Relaxed crystal structures

Cs2MnBr4 (Pnma), relaxed in r2SCAN+U+rVV10:
{"group": "Pnma", "cell": {"a": 10.222, "b": 7.71, "c": 13.524}, "sites": [["Cs", "4c", 0.0231, 0.25, 0.1684], ["Cs", "4c", 0.371, 0.25, 0.9057], ["Mn", "4c", 0.2705, 0.25, 0.5775], ["Br", "4c", 0.013, 0.25, 0.8985], ["Br", "4c", 0.1837, 0.25, 0.4046], ["Br", "8d", 0.1707, 0.51, 0.6556]]}

LiAgMnBr4 (P2/m), relaxed in r2SCAN+U+rVV10:
{"group": "P2/m", "cell": {"a": 6.952, "b": 3.904, "c": 6.736, "beta": 109.19}, "sites": [["Mn", "1a", 0, 0, 0], ["Ag", "1e", 0.5, 0.5, 0], ["Li", "1f", 0, 0.5, 0.5], ["Br", "2n", 0.2319, 0.5, 0.2432], ["Br", "2m", 0.2304, 0, 0.7466]]}

YAgMnBr6 (Pnn2), relaxed in r2SCAN+U+rVV10:
{"group": "Pnn2", "cell": {"a": 6.334, "b": 6.734, "c": 12.071}, "sites": [["Mn", "2a", 0, 0, 0], ["Ag", "2a", 0, 0, 0.3356], ["Y", "2a", 0, 0, 0.6633], ["Br", "4c", 0.2416, 0.3327, 0.0019], ["Br", "4c", 0.2608, 0.3477, 0.338], ["Br", "4c", 0.2559, 0.3418, 0.6596]]}

AgMnSbBr6 (Pnn2), relaxed in r2SCAN+U+rVV10:
{"group": "Pnn2", "cell": {"a": 6.322, "b": 6.733, "c": 12.151}, "sites": [["Mn", "2a", 0, 0, 0], ["Ag", "2a", 0, 0, 0.3331], ["Sb", "2a", 0, 0, 0.6648], ["Br", "4c", 0.2428, 0.3322, -0.001], ["Br", "4c", 0.2609, 0.3472, 0.3384], ["Br", "4c", 0.2572, 0.3451, 0.6605]]}

AgMnSbBr6 (Pnn2), relaxed in r2SCAN+U:
{"group": "Pnn2", "cell": {"a": 6.401, "b": 6.771, "c": 12.28}, "sites": [["Mn", "2a", 0, 0, 0], ["Ag", "2a", 0, 0, 0.3325], ["Sb", "2a", 0, 0, 0.6652], ["Br", "4c", 0.2512, 0.328, -0.0004], ["Br", "4c", 0.269, 0.3431, 0.3385], ["Br", "4c", 0.2639, 0.3396, 0.6602]]}

KMnPdBr5 (P21/m), relaxed in r2SCAN+U+rVV10:
{"group": "P2_1/m", "cell": {"a": 7.07, "b": 10.1, "c": 6.865, "beta": 105.78}, "sites": [["Mn", "2a", 0, 0, 0], ["Pd", "2b", 0.5, 0, 0], ["K", "2e", 0.2536, 0.25, 0.522], ["Br", "2e", 1.142, 0.25, 1.0072], ["Br", "4f", 0.3393, -0.0615, 0.2617], ["Br", "4f", 0.8005, 0.0551, 0.2699]]}

RbMnPdBr5 (P21/m), relaxed in r2SCAN+U+rVV10:
{"group": "P2_1/m", "cell": {"a": 7.057, "b": 10.174, "c": 6.95, "beta": 104.72}, "sites": [["Mn", "2a", 0, 0, 0], ["Pd", "2b", 0.5, 0, 0], ["Rb", "2e", 0.2505, 0.25, 0.5134], ["Br", "2e", 1.1366, 0.25, 0.9928], ["Br", "4f", 0.3353, -0.0574, 0.26], ["Br", "4f", 0.7951, 0.06, 0.2628]]}

Rb2Mn2Pd3Br12 (P21/m), relaxed in r2SCAN+U+rVV10:
{"group": "P2_1/m", "cell": {"a": 17.637, "b": 10.079, "c": 6.917, "beta": 105.37}, "sites": [["Pd", "2a", 0, 0, 0], ["Pd", "4f", 0.401, -0.0353, -0.0017], ["Mn", "4f", 0.201, 0.0017, 0.0081], ["Rb", "2e", 0.3151, 0.25, 0.5312], ["Rb", "2e", 0.9008, 0.25, 0.5105], ["Br", "2e", 0.2595, 0.25, 1.0035], ["Br", "2e", 0.8543, 0.25, 0.9876], ["Br", "4f", 0.1184, 0.0621, 0.2672], ["Br", "4f", 0.0664, 0.0587, 0.7419], ["Br", "4f", 0.3358, -0.0634, 0.2659], ["Br", "4f", 0.2779, -0.0606, 0.7318], ["Br", "4f", 0.5251, 0.0013, 0.2518]]}

AgMnSbBr6 (P312), relaxed in r2SCAN+U+rVV10:
{"group": "P312", "cell": {"a": 6.925, "c": 6.311}, "sites": [["Mn", "1a", 0, 0, 0], ["Ag", "1c", "1/3", "2/3", 0], ["Sb", "1e", "2/3", "1/3", 0], ["Br", "6l", 0.3206, 0.006, 0.2504]]}
